Relaxed structures from a DFT study of interstitial Co at the 30° Shockley partial in Si (Fd-3m)

They can include metastable forms and reference structures, such as a clean host or a free molecule. Learned potentials proposed many of the starting structures, and made any amorphous part.

The defect in the perfect supercell (CoSi576, net moment 1 μB), relaxed in r2SCAN:
577
Lattice="20.0042 -18.8602 0 20.0042 18.8602 0 0 0 15.3993" pbc="T T T"
Si 20.002 -16.502 0.002
Si 22.225 -15.716 0.003
Si 15.558 -13.358 0.002
Si 22.222 -13.358 0.003
Si 17.78 -12.573 0.002
Si 24.444 -12.572 0.008
Si 11.112 -10.215 0.002
Si 17.781 -10.215 0.002
Si 24.454 -10.215 0.001
Si 13.335 -9.429 0.002
Si 20.005 -9.429 0.002
Si 26.681 -9.436 0.009
Si 13.335 -7.072 0.002
Si 20.004 -7.072 0.002
Si 26.673 -7.077 0.001
Si 8.889 -6.286 0.002
Si 15.558 -6.286 0.002
Si 22.227 -6.286 0.002
Si 28.892 -6.282 0.008
Si 8.889 -3.928 0.002
Si 15.558 -3.928 0.002
Si 22.226 -3.929 0.002
Si 28.893 -3.925 0.003
Si 35.562 -3.928 0.002
Si 4.444 -3.143 0.002
Si 11.112 -3.143 0.002
Si 17.78 -3.143 0.002
Si 24.449 -3.144 0.002
Si 31.116 -3.142 0.003
Si 4.444 -0.785 0.002
Si 11.112 -0.785 0.002
Si 17.78 -0.785 0.002
Si 24.449 -0.786 0.002
Si 31.116 -0.784 0.002
Si 37.784 -0.785 0.002
Si -0.002 0.001 0.002
Si 6.667 0.001 0.002
Si 13.334 0.003 0.001
Si 20.003 0.001 0.002
Si 26.671 0.001 0.002
Si 33.339 0.001 0.002
Si 6.668 2.359 0.002
Si 13.332 2.361 -0.001
Si 20.003 2.358 0.002
Si 26.671 2.358 0.002
Si 33.339 2.359 0.002
Si 15.555 3.146 0
Si 22.225 3.144 0.002
Si 28.894 3.144 0.002
Si 35.562 3.144 0.002
Si 15.554 5.503 -0.001
Si 22.226 5.501 0.002
Si 28.894 5.502 0.002
Si 11.132 6.274 0.034
Si 17.778 6.288 0.001
Si 24.448 6.287 0.002
Si 31.116 6.288 0.002
Si 17.78 8.645 0.003
Si 24.448 8.645 0.002
Si 20.003 9.431 0.002
Si 26.671 9.431 0.002
Si 13.335 11.787 0.002
Si 20.003 11.788 0.002
Si 26.671 11.788 0.002
Si 15.557 12.574 0.002
Si 22.225 12.574 0.002
Si 22.226 14.932 0.002
Si 17.78 15.718 0.002
Si 18.891 -15.716 1.927
Si 18.891 -13.358 1.928
Si 25.568 -13.358 1.925
Si 14.446 -12.572 1.927
Si 21.113 -12.573 1.928
Si 14.447 -10.215 1.927
Si 21.116 -10.215 1.926
Si 27.785 -10.217 1.934
Si 10.001 -9.429 1.927
Si 16.67 -9.429 1.927
Si 23.34 -9.43 1.926
Si 10.001 -7.072 1.927
Si 16.669 -7.072 1.927
Si 23.338 -7.072 1.927
Si 30.007 -7.079 1.925
Si 12.224 -6.286 1.927
Si 18.892 -6.286 1.927
Si 25.561 -6.288 1.926
Si 32.228 -6.287 1.926
Si 5.555 -3.928 1.927
Si 12.224 -3.928 1.927
Si 18.892 -3.929 1.927
Si 25.56 -3.93 1.926
Si 32.227 -3.93 1.927
Si 7.778 -3.142 1.927
Si 14.446 -3.142 1.926
Si 21.115 -3.143 1.927
Si 27.782 -3.141 1.928
Si 34.45 -3.143 1.927
Si 1.11 -0.785 1.927
Si 7.778 -0.785 1.927
Si 14.446 -0.784 1.926
Si 21.114 -0.785 1.927
Si 27.782 -0.784 1.928
Si 34.45 -0.785 1.927
Si 3.333 0.001 1.927
Si 9.999 0.004 1.925
Si 16.669 0.001 1.926
Si 23.337 0 1.927
Si 30.005 0.001 1.927
Si 36.673 0.001 1.927
Si 3.334 2.359 1.927
Si 9.998 2.363 1.922
Si 16.668 2.359 1.925
Si 23.337 2.358 1.927
Si 30.005 2.359 1.927
Si 36.673 2.358 1.927
Si 5.557 3.145 1.926
Si 12.224 3.137 1.929
Si 18.891 3.144 1.926
Si 25.56 3.144 1.927
Si 32.228 3.144 1.927
Si 12.237 5.492 1.948
Si 18.891 5.502 1.926
Si 25.56 5.502 1.927
Si 32.228 5.502 1.927
Si 7.787 6.291 1.92
Si 14.453 6.29 1.928
Si 21.114 6.287 1.926
Si 27.782 6.288 1.927
Si 14.441 8.646 1.922
Si 21.114 8.645 1.927
Si 27.782 8.645 1.927
Si 10.001 9.422 1.92
Si 16.665 9.431 1.926
Si 23.337 9.431 1.927
Si 16.669 11.789 1.927
Si 23.337 11.788 1.927
Si 18.891 12.574 1.927
Si 25.56 12.574 1.927
Si 18.892 14.932 1.927
Si 21.114 15.718 1.927
Si 24.453 -12.574 3.85
Si 28.896 -6.289 3.85
Si 8.889 5.501 3.85
Si 11.113 8.646 3.85
Si 20.003 -16.502 3.852
Si 22.226 -15.716 3.852
Si 15.557 -13.358 3.852
Si 22.229 -13.359 3.851
Si 17.78 -12.572 3.853
Si 11.112 -10.215 3.852
Si 17.781 -10.215 3.852
Si 24.449 -10.216 3.852
Si 13.335 -9.429 3.852
Si 20.004 -9.429 3.851
Si 26.671 -9.429 3.855
Si 13.335 -7.071 3.852
Si 20.004 -7.072 3.852
Si 26.672 -7.072 3.852
Si 8.889 -6.286 3.852
Si 15.558 -6.286 3.851
Si 22.226 -6.286 3.852
Si 8.889 -3.928 3.852
Si 15.558 -3.929 3.851
Si 22.226 -3.929 3.852
Si 28.895 -3.931 3.851
Si 35.562 -3.928 3.852
Si 4.444 -3.142 3.852
Si 11.112 -3.141 3.851
Si 17.78 -3.143 3.851
Si 24.449 -3.144 3.851
Si 31.117 -3.143 3.852
Si 4.444 -0.785 3.852
Si 11.111 -0.783 3.85
Si 17.78 -0.785 3.851
Si 24.448 -0.786 3.852
Si 31.116 -0.785 3.852
Si 37.785 -0.785 3.852
Si -0.001 0.001 3.852
Si 6.667 0.001 3.852
Si 13.336 -0.002 3.853
Si 20.003 0.001 3.851
Si 26.671 0.001 3.853
Si 33.339 0.001 3.852
Si 6.667 2.358 3.852
Si 13.337 2.355 3.854
Si 20.003 2.358 3.851
Si 26.671 2.358 3.852
Si 33.339 2.358 3.852
Si 8.89 3.145 3.851
Si 15.559 3.143 3.852
Si 22.225 3.144 3.851
Si 28.893 3.144 3.852
Si 35.562 3.144 3.852
Si 15.562 5.5 3.853
Si 22.226 5.501 3.851
Si 28.894 5.502 3.852
Si 11.11 6.289 3.857
Si 17.783 6.288 3.852
Si 24.448 6.288 3.851
Si 31.116 6.288 3.852
Si 17.779 8.645 3.851
Si 24.448 8.645 3.852
Si 13.335 9.431 3.851
Si 20.002 9.431 3.851
Si 26.671 9.431 3.852
Si 13.335 11.788 3.852
Si 20.003 11.788 3.852
Si 26.671 11.788 3.852
Si 15.557 12.574 3.852
Si 22.225 12.574 3.852
Si 22.226 14.932 3.852
Si 17.78 15.718 3.852
Si 18.892 -15.716 5.777
Si 18.893 -13.358 5.777
Si 25.561 -13.359 5.777
Si 14.446 -12.572 5.777
Si 21.117 -12.573 5.777
Si 14.447 -10.215 5.777
Si 21.115 -10.215 5.777
Si 27.784 -10.216 5.776
Si 10.001 -9.429 5.777
Si 16.67 -9.429 5.777
Si 23.338 -9.43 5.777
Si 10.001 -7.072 5.777
Si 16.669 -7.071 5.777
Si 23.338 -7.073 5.777
Si 30.006 -7.073 5.777
Si 12.223 -6.285 5.777
Si 18.892 -6.286 5.777
Si 25.561 -6.286 5.777
Si 32.228 -6.286 5.777
Si 5.555 -3.928 5.777
Si 12.223 -3.927 5.777
Si 18.892 -3.928 5.777
Si 25.56 -3.929 5.777
Si 32.228 -3.929 5.777
Si 7.778 -3.142 5.777
Si 14.447 -3.144 5.777
Si 21.114 -3.143 5.777
Si 27.784 -3.145 5.777
Si 34.45 -3.143 5.777
Si 1.11 -0.785 5.777
Si 7.778 -0.785 5.777
Si 14.447 -0.788 5.777
Si 21.114 -0.785 5.777
Si 27.783 -0.787 5.777
Si 34.451 -0.785 5.777
Si 3.333 0.001 5.777
Si 10.001 0.001 5.777
Si 16.669 0 5.777
Si 23.337 0 5.777
Si 30.005 0.001 5.777
Si 36.673 0.001 5.777
Si 3.333 2.358 5.777
Si 10.001 2.358 5.777
Si 16.67 2.358 5.777
Si 23.337 2.358 5.777
Si 30.005 2.358 5.777
Si 36.673 2.359 5.777
Si 5.556 3.144 5.777
Si 12.224 3.142 5.777
Si 18.892 3.144 5.777
Si 25.559 3.145 5.777
Si 32.227 3.144 5.777
Si 12.227 5.499 5.777
Si 18.894 5.502 5.777
Si 25.559 5.502 5.777
Si 32.227 5.502 5.777
Si 7.779 6.286 5.776
Si 14.449 6.288 5.777
Si 21.116 6.287 5.777
Si 27.782 6.288 5.777
Si 14.446 8.645 5.777
Si 21.113 8.645 5.777
Si 27.782 8.645 5.777
Si 10.002 9.43 5.776
Si 16.669 9.431 5.777
Si 23.336 9.431 5.777
Si 16.669 11.788 5.777
Si 23.337 11.788 5.777
Si 18.891 12.574 5.777
Si 25.56 12.574 5.777
Si 18.892 14.932 5.777
Si 21.114 15.718 5.777
Si 20.003 -16.502 7.702
Si 22.226 -15.716 7.702
Si 15.558 -13.358 7.701
Si 22.228 -13.359 7.702
Si 17.78 -12.572 7.701
Si 24.452 -12.574 7.703
Si 11.112 -10.215 7.701
Si 17.781 -10.215 7.702
Si 24.449 -10.216 7.701
Si 13.335 -9.429 7.701
Si 20.004 -9.429 7.702
Si 26.671 -9.429 7.698
Si 13.335 -7.071 7.701
Si 20.004 -7.072 7.701
Si 26.672 -7.072 7.701
Si 8.889 -6.286 7.702
Si 15.558 -6.286 7.702
Si 22.226 -6.286 7.701
Si 28.896 -6.289 7.703
Si 8.889 -3.928 7.702
Si 15.558 -3.929 7.702
Si 22.226 -3.929 7.701
Si 28.895 -3.931 7.702
Si 35.562 -3.928 7.702
Si 4.444 -3.143 7.702
Si 11.112 -3.141 7.702
Si 17.78 -3.143 7.702
Si 24.449 -3.144 7.702
Si 31.117 -3.143 7.702
Si 4.444 -0.785 7.702
Si 11.111 -0.783 7.702
Si 17.78 -0.785 7.702
Si 24.449 -0.786 7.702
Si 31.116 -0.785 7.701
Si 37.785 -0.785 7.702
Si -0.001 0.001 7.702
Si 6.667 0.001 7.702
Si 13.335 -0.001 7.701
Si 20.003 0.001 7.702
Si 26.671 0.001 7.701
Si 33.339 0.001 7.702
Si 6.667 2.358 7.702
Si 13.337 2.355 7.7
Si 20.003 2.358 7.702
Si 26.671 2.358 7.701
Si 33.339 2.358 7.701
Si 8.89 3.144 7.702
Si 15.559 3.143 7.701
Si 22.225 3.144 7.702
Si 28.893 3.144 7.701
Si 35.562 3.144 7.701
Si 8.889 5.501 7.702
Si 15.561 5.501 7.7
Si 22.226 5.501 7.702
Si 28.894 5.502 7.701
Si 11.11 6.289 7.697
Si 17.783 6.288 7.701
Si 24.448 6.288 7.702
Si 31.116 6.288 7.702
Si 11.113 8.646 7.702
Si 17.778 8.645 7.703
Si 24.448 8.645 7.701
Si 13.335 9.431 7.702
Si 20.002 9.431 7.702
Si 26.671 9.431 7.701
Si 13.335 11.788 7.702
Si 20.003 11.788 7.702
Si 26.671 11.788 7.702
Si 15.557 12.574 7.702
Si 22.225 12.574 7.702
Si 22.226 14.932 7.702
Si 17.78 15.718 7.702
Si 18.891 -15.716 9.626
Si 18.891 -13.358 9.626
Si 25.567 -13.358 9.628
Si 14.446 -12.572 9.626
Si 21.113 -12.573 9.625
Si 14.447 -10.215 9.626
Si 21.116 -10.215 9.627
Si 27.785 -10.217 9.618
Si 10.001 -9.429 9.626
Si 16.67 -9.429 9.627
Si 23.34 -9.43 9.627
Si 10.001 -7.072 9.626
Si 16.669 -7.072 9.627
Si 23.338 -7.072 9.626
Si 30.007 -7.079 9.628
Si 12.224 -6.286 9.626
Si 18.892 -6.286 9.626
Si 25.561 -6.289 9.627
Si 32.228 -6.287 9.627
Si 5.555 -3.928 9.626
Si 12.224 -3.928 9.626
Si 18.892 -3.929 9.627
Si 25.56 -3.93 9.627
Si 32.227 -3.93 9.626
Si 7.778 -3.143 9.626
Si 14.446 -3.142 9.627
Si 21.115 -3.143 9.626
Si 27.782 -3.141 9.625
Si 34.45 -3.143 9.626
Si 1.11 -0.785 9.626
Si 7.778 -0.785 9.627
Si 14.446 -0.784 9.628
Si 21.114 -0.785 9.626
Si 27.782 -0.784 9.626
Si 34.45 -0.785 9.626
Si 3.333 0.001 9.626
Si 9.999 0.004 9.628
Si 16.669 0.001 9.627
Si 23.337 0 9.627
Si 30.005 0.001 9.626
Si 36.673 0.001 9.626
Si 3.334 2.359 9.626
Si 9.998 2.363 9.63
Si 16.668 2.359 9.628
Si 23.337 2.358 9.627
Si 30.005 2.359 9.626
Si 36.673 2.358 9.626
Si 5.557 3.145 9.627
Si 12.223 3.137 9.625
Si 18.891 3.144 9.627
Si 25.559 3.144 9.626
Si 32.228 3.144 9.626
Si 12.236 5.493 9.608
Si 18.891 5.502 9.627
Si 25.56 5.502 9.626
Si 32.228 5.502 9.626
Si 7.787 6.291 9.632
Si 14.453 6.29 9.625
Si 21.114 6.287 9.627
Si 27.782 6.288 9.626
Si 14.441 8.646 9.631
Si 21.114 8.645 9.626
Si 27.782 8.645 9.626
Si 10.001 9.422 9.632
Si 16.665 9.431 9.628
Si 23.337 9.431 9.626
Si 16.669 11.789 9.627
Si 23.337 11.788 9.626
Si 18.891 12.574 9.626
Si 25.56 12.574 9.626
Si 18.892 14.932 9.626
Si 21.114 15.718 9.626
Si 24.445 -12.572 11.546
Si 26.682 -9.437 11.544
Si 28.892 -6.282 11.546
Si 28.892 -3.925 11.55
Si 11.129 6.275 11.522
Si 20.002 -16.502 11.551
Si 22.225 -15.716 11.55
Si 15.558 -13.358 11.551
Si 22.222 -13.358 11.55
Si 17.78 -12.573 11.551
Si 11.112 -10.215 11.551
Si 17.781 -10.215 11.551
Si 24.454 -10.215 11.552
Si 13.335 -9.429 11.551
Si 20.005 -9.429 11.552
Si 13.335 -7.072 11.551
Si 20.004 -7.072 11.551
Si 26.673 -7.077 11.552
Si 8.889 -6.286 11.551
Si 15.558 -6.286 11.551
Si 22.227 -6.286 11.551
Si 8.889 -3.928 11.551
Si 15.558 -3.928 11.551
Si 22.226 -3.929 11.551
Si 35.562 -3.929 11.551
Si 4.444 -3.143 11.551
Si 11.112 -3.143 11.551
Si 17.78 -3.143 11.551
Si 24.449 -3.144 11.552
Si 31.116 -3.142 11.55
Si 4.444 -0.785 11.551
Si 11.112 -0.785 11.551
Si 17.78 -0.785 11.552
Si 24.449 -0.786 11.551
Si 31.116 -0.784 11.551
Si 37.784 -0.785 11.551
Si -0.002 0.001 11.551
Si 6.667 0.001 11.551
Si 13.334 0.003 11.553
Si 20.003 0.001 11.552
Si 26.671 0.001 11.551
Si 33.339 0.001 11.551
Si 6.668 2.359 11.551
Si 13.332 2.361 11.555
Si 20.003 2.358 11.552
Si 26.671 2.358 11.551
Si 33.339 2.359 11.551
Si 15.555 3.146 11.553
Si 22.225 3.144 11.552
Si 28.894 3.144 11.551
Si 35.562 3.144 11.551
Si 8.889 3.151 11.559
Si 8.895 5.509 11.56
Si 15.554 5.503 11.555
Si 22.226 5.501 11.552
Si 28.894 5.502 11.551
Si 17.778 6.288 11.553
Si 24.448 6.287 11.551
Si 31.117 6.288 11.551
Si 11.107 8.637 11.561
Si 17.78 8.645 11.551
Si 24.448 8.645 11.551
Si 13.328 9.428 11.559
Si 20.003 9.431 11.551
Si 26.671 9.431 11.551
Si 13.334 11.787 11.551
Si 20.003 11.788 11.551
Si 26.671 11.788 11.551
Si 15.557 12.574 11.551
Si 22.225 12.574 11.551
Si 22.226 14.932 11.551
Si 17.78 15.718 11.551
Si 18.892 -15.716 13.476
Si 18.891 -13.358 13.476
Si 25.535 -13.367 13.476
Si 14.446 -12.572 13.476
Si 21.113 -12.572 13.476
Si 14.447 -10.215 13.476
Si 21.117 -10.215 13.476
Si 27.784 -10.216 13.476
Si 10.001 -9.429 13.476
Si 16.67 -9.429 13.476
Si 23.341 -9.43 13.476
Si 30.005 -9.39 13.476
Si 10.001 -7.072 13.476
Si 16.669 -7.072 13.476
Si 23.338 -7.072 13.476
Si 30.004 -7.045 13.476
Si 12.223 -6.286 13.476
Si 18.892 -6.286 13.476
Si 25.561 -6.289 13.476
Si 32.234 -6.282 13.476
Si 5.555 -3.929 13.476
Si 12.223 -3.928 13.476
Si 18.892 -3.929 13.476
Si 25.561 -3.931 13.476
Si 32.228 -3.925 13.476
Si 7.777 -3.143 13.476
Si 14.446 -3.142 13.476
Si 21.115 -3.143 13.476
Si 27.782 -3.142 13.476
Si 34.451 -3.142 13.476
Si 1.11 -0.785 13.476
Si 7.776 -0.786 13.476
Si 14.446 -0.785 13.476
Si 21.115 -0.785 13.476
Si 27.782 -0.785 13.476
Si 34.451 -0.784 13.476
Si 3.332 0 13.476
Si 9.999 -0.003 13.476
Si 16.669 0.001 13.476
Si 23.337 0 13.476
Si 30.005 0.001 13.476
Si 36.673 0.001 13.476
Si 3.33 2.358 13.476
Si 9.994 2.352 13.476
Si 16.668 2.359 13.476
Si 23.337 2.358 13.476
Si 30.005 2.358 13.476
Si 36.673 2.359 13.476
Si 5.554 3.137 13.476
Si 12.209 3.145 13.476
Si 18.891 3.144 13.476
Si 25.559 3.144 13.476
Si 32.228 3.144 13.476
Si 12.224 5.502 13.477
Si 18.891 5.502 13.476
Si 25.56 5.502 13.476
Si 32.228 5.502 13.476
Si 7.742 6.275 13.475
Si 14.441 6.3 13.476
Si 21.114 6.287 13.476
Si 27.782 6.288 13.476
Co 10 7.074 13.482
Si 21.114 8.645 13.476
Si 27.782 8.645 13.476
Si 14.45 8.653 13.476
Si 16.672 9.434 13.476
Si 23.337 9.431 13.476
Si 16.669 11.791 13.476
Si 23.337 11.788 13.476
Si 18.892 12.575 13.476
Si 25.559 12.574 13.476
Si 18.892 14.932 13.476
Si 21.114 15.718 13.476
Si 8.889 3.152 15.393
Si 8.896 5.51 15.39
Si 11.107 8.636 15.39
Si 13.328 9.428 15.393
